Relaxed surfaces of BeNi (Pm-3m)

Miller indices refer to the conventional cell with roughly a = 2.6 Å. A slab's termination, or an adsorbate's site, needn't be the most stable one. Unless it was free, the lattice is the bulk crystal's, which may come from another functional.

A (100) slab with Be beyond the crystal's formula (6 Be and 5 Ni atoms), relaxed in r2SCAN:
11
Lattice="2.5882 0 0 0 2.5882 0 0 0 26.9212" pbc="T T F"
Be 0 0 7.133
Ni 1.294 1.294 8.248
Be 0 0 9.575
Ni 1.294 1.294 10.864
Be 0 0 12.16
Ni 1.294 1.294 13.461
Be 0 0 14.762
Ni 1.294 1.294 16.057
Be 0 0 17.346
Ni 1.294 1.294 18.673
Be 0 0 19.788

A (100) slab (10 Be and 10 Ni atoms), relaxed in r2SCAN:
20
Lattice="2.5882 0 0 0 5.1765 0 0 0 26.9212" pbc="T T F"
Be 0 0 7.186
Ni 1.294 1.338 8.255
Ni 1.294 3.838 8.255
Be 0 0 9.488
Be 0 2.588 9.57
Ni 1.294 1.283 10.868
Ni 1.294 3.894 10.868
Be 0 2.588 12.143
Be 0 0 12.17
Ni 1.294 1.3 13.461
Ni 1.294 3.876 13.461
Be 0 0 14.752
Be 0 2.588 14.779
Ni 1.294 1.283 16.053
Ni 1.294 3.894 16.053
Be 0 0 17.434
Be 0 2.588 17.351
Ni 1.294 1.338 18.666
Ni 1.294 3.838 18.666
Be 0 0 19.735

A (100) slab with Ni beyond the crystal's formula (5 Be and 6 Ni atoms), relaxed in r2SCAN:
11
Lattice="2.5882 0 0 0 2.5882 0 0 0 26.9212" pbc="T T F"
Ni 1.294 1.294 7.012
Be 0 0 8.218
Ni 1.294 1.294 9.571
Be 0 0 10.851
Ni 1.294 1.294 12.163
Be 0 0 13.461
Ni 1.294 1.294 14.758
Be 0 0 16.07
Ni 1.294 1.294 17.35
Be 0 0 18.703
Ni 1.294 1.294 19.91
